Relaxed structures from a DFT study of these cases:
- the sublimation Os2(C5HF6N2)2(CO)6(s) → Os2(C5HF6N2)2(CO)6(g) (C5HF6N2 has SMILES FC(F)(F)c1cc(C(F)(F)F)[n-]n1); molecular crystal, 2 formula units per primitive cell
- the sublimation 1/2 Os2(C5HF6N2)2(CO)6(s) → OsC8F6HN2O3(g) (C5HF6N2 has SMILES FC(F)(F)c1cc(C(F)(F)F)[n-]n1); molecular crystal, 2 formula units per primitive cell
- gaseous Os2(C5HF6N2)2(CO)6 in the saturated vapor over solid Os2(C5HF6N2)2(CO)6 (C5HF6N2 has SMILES FC(F)(F)c1cc(C(F)(F)F)[n-]n1); molecular crystal, 2 formula units per primitive cell
- gaseous OsC8F6HN2O3 in the saturated vapor over solid Os2(C5HF6N2)2(CO)6 (C5HF6N2 has SMILES FC(F)(F)c1cc(C(F)(F)F)[n-]n1); molecular crystal, 2 formula units per primitive cell
- gaseous Os2(C5HF6N2)2(CO)6 (C5HF6N2 has SMILES FC(F)(F)c1cc(C(F)(F)F)[n-]n1); 2 formula units per primitive cell
- gaseous OsC8F6HN2O3, the monomer of Os2(C5HF6N2)2(CO)6 (C5HF6N2 has SMILES FC(F)(F)c1cc(C(F)(F)F)[n-]n1); 2 formula units per primitive cell

They can include metastable forms, forms that only their symmetry keeps from distorting, and reference structures, such as a clean host or a free molecule. Many lattices were held, and may come from another functional.

The crystal (Os2(C5HF6N2)2(CO)6), relaxed in rev-vdW-DF2 with the lattice free:
{"group": "P-42_1m", "cell": {"a": 11.812, "c": 8.087}, "sites": [["C", "4e", 0.1751, 0.3249, 0.1737], ["C", "4e", 0.1956, 0.6956, 0.4725], ["C", "8f", 0.0024, 0.1925, 0.2214], ["C", "8f", 0.015, 0.6757, 0.7038], ["C", "8f", 0.0729, 0.2954, 0.2491], ["F", "8f", 0.0218, 0.8624, 0.3667], ["F", "8f", 0.0564, 0.1181, 0.1217], ["F", "8f", 0.0996, 0.7814, 0.15], ["H", "4e", 0.2205, 0.2795, 0.0777], ["N", "8f", 0.0439, 0.3754, 0.3608], ["O", "4e", 0.2364, 0.2636, 0.5553], ["O", "8f", 0.0268, 0.2711, 0.8078], ["Os", "4e", 0.0835, 0.5835, 0.5381]]}

A free molecule (16 C, 12 F, 2 H, 4 N, 6 O and 2 Os atoms), relaxed in rev-vdW-DF2:
42
pbc="F F F"
H -2.098 3.787 0.625
H -1.809 -3.615 1.671
O 2.252 -2.543 -2.915
O 2.081 1.802 -3.529
O -1.581 -0.65 -4.166
O 3.799 2.277 -0.642
O 3.969 -2.068 -0.029
O 2.912 0.592 3.383
F -3.257 3.31 -1.778
F -1.749 2.449 -3.132
F -3.143 1.133 -2.065
F -0.524 4.066 2.814
F 1.5 3.348 2.326
F 0.088 2.026 3.363
F -2.974 -3.912 -0.758
F -1.522 -3.347 -2.313
F -3.024 -1.897 -1.637
F -0.241 -3.156 3.834
F 1.727 -2.449 3.145
F 0.206 -1.004 3.792
C 1.583 -1.672 -2.54
C 1.478 1.02 -2.92
C -0.873 -0.495 -3.265
C 3.092 1.467 -0.208
C 3.197 -1.226 0.172
C 2.458 0.426 2.333
C -1.423 2.984 0.356
C -1.194 -2.869 1.183
C -1.445 2.196 -0.795
C -0.33 2.505 1.078
C -1.264 -2.435 -0.141
C -0.149 -2.126 1.732
N -0.428 1.306 -0.754
N 0.256 1.495 0.395
N -0.318 -1.492 -0.358
N 0.365 -1.303 0.79
C -2.397 2.27 -1.94
C 0.182 2.983 2.393
C -2.194 -2.895 -1.211
C 0.385 -2.181 3.123
Os 0.498 -0.248 -1.892
Os 1.908 0.142 0.478

A free molecule (16 C, 12 F, 2 H, 4 N, 6 O and 2 Os atoms), relaxed in rev-vdW-DF2:
42
pbc="F F F"
H 1.167 -0.982 4.091
H 2.28 -1.877 -3.216
O -3.41 0.634 -2.834
O -4.067 1.162 1.475
O -3.419 -2.928 -0.162
O -1.904 3.773 1.485
O -1.247 3.245 -2.825
O 2.241 3.904 -0.137
F -0.977 -3.341 1.808
F -0.729 -2.917 3.952
F -2.47 -2.125 2.861
F 2.716 1.242 3.968
F 1.618 2.81 2.88
F 3.095 1.574 1.827
F -0.522 -3.707 -1.174
F 0.358 -3.792 -3.187
F -1.596 -2.828 -2.874
F 3.804 0.368 -3.171
F 2.492 2.107 -2.856
F 3.549 1.208 -1.155
C -2.867 0.313 -1.861
C -3.273 0.64 0.809
C -2.798 -1.953 -0.187
C -1.241 3.094 0.818
C -0.834 2.767 -1.852
C 1.399 3.113 -0.168
C 0.714 -0.603 3.183
C 1.594 -1.311 -2.597
C -0.349 -1.149 2.463
C 1.055 0.546 2.469
C 0.349 -1.71 -2.113
C 1.752 -0.015 -2.106
N -0.617 -0.371 1.39
N 0.244 0.669 1.394
N -0.194 -0.71 -1.381
N 0.667 0.329 -1.377
C -1.129 -2.382 2.768
C 2.12 1.54 2.783
C -0.352 -3.007 -2.334
C 2.897 0.915 -2.319
Os -1.947 -0.194 -0.273
Os -0.17 1.951 -0.265

A free molecule (8 C, 6 F, 1 H, 2 N, 3 O and 1 Os atoms, net moment 1 μB), relaxed in rev-vdW-DF2:
21
pbc="F F F"
H 1.895 2.408 1.122
O 0.121 -4.067 -0.835
O -2.48 -1.739 -3.463
O -3.758 -2.599 0.539
F 2.505 2.803 -1.551
F 2.457 0.801 -2.465
F 0.756 2.159 -2.726
F 0.862 1.698 3.593
F 0.554 -0.479 3.495
F -1.153 0.874 3.252
C -0.26 -2.974 -0.722
C -2.038 -1.594 -2.398
C -2.819 -2.12 0.049
N 0.202 0.194 -0.615
C 1.256 1.615 0.748
C 1.079 1.211 -0.582
C 0.419 0.767 1.486
N -0.199 -0.076 0.642
C 1.699 1.743 -1.832
C 0.17 0.714 2.957
Os -1.27 -1.341 -0.693

A free molecule (8 C, 6 F, 1 H, 2 N, 3 O and 1 Os atoms, net moment 1 μB), relaxed in rev-vdW-DF2:
21
pbc="F F F"
H -2.484 0.704 1.993
O 0.688 -1.075 -3.918
O 3.537 -2.762 -1.065
O 3.843 1.377 -2.147
F -2.487 -2.016 2.503
F -1.72 -3.008 0.692
F -0.384 -2.659 2.393
F -2.094 3.3 1.114
F -1.263 3.168 -0.922
F 0.073 3.512 0.781
C 0.873 -0.797 -2.804
C 2.819 -1.847 -1.075
C 3.006 0.682 -1.736
N -0.034 -0.628 0.257
C -1.642 0.474 1.35
C -1.053 -0.777 1.12
C -0.895 1.361 0.561
N 0.062 0.672 -0.082
C -1.41 -2.115 1.677
C -1.044 2.835 0.383
Os 1.609 -0.4 -1.075
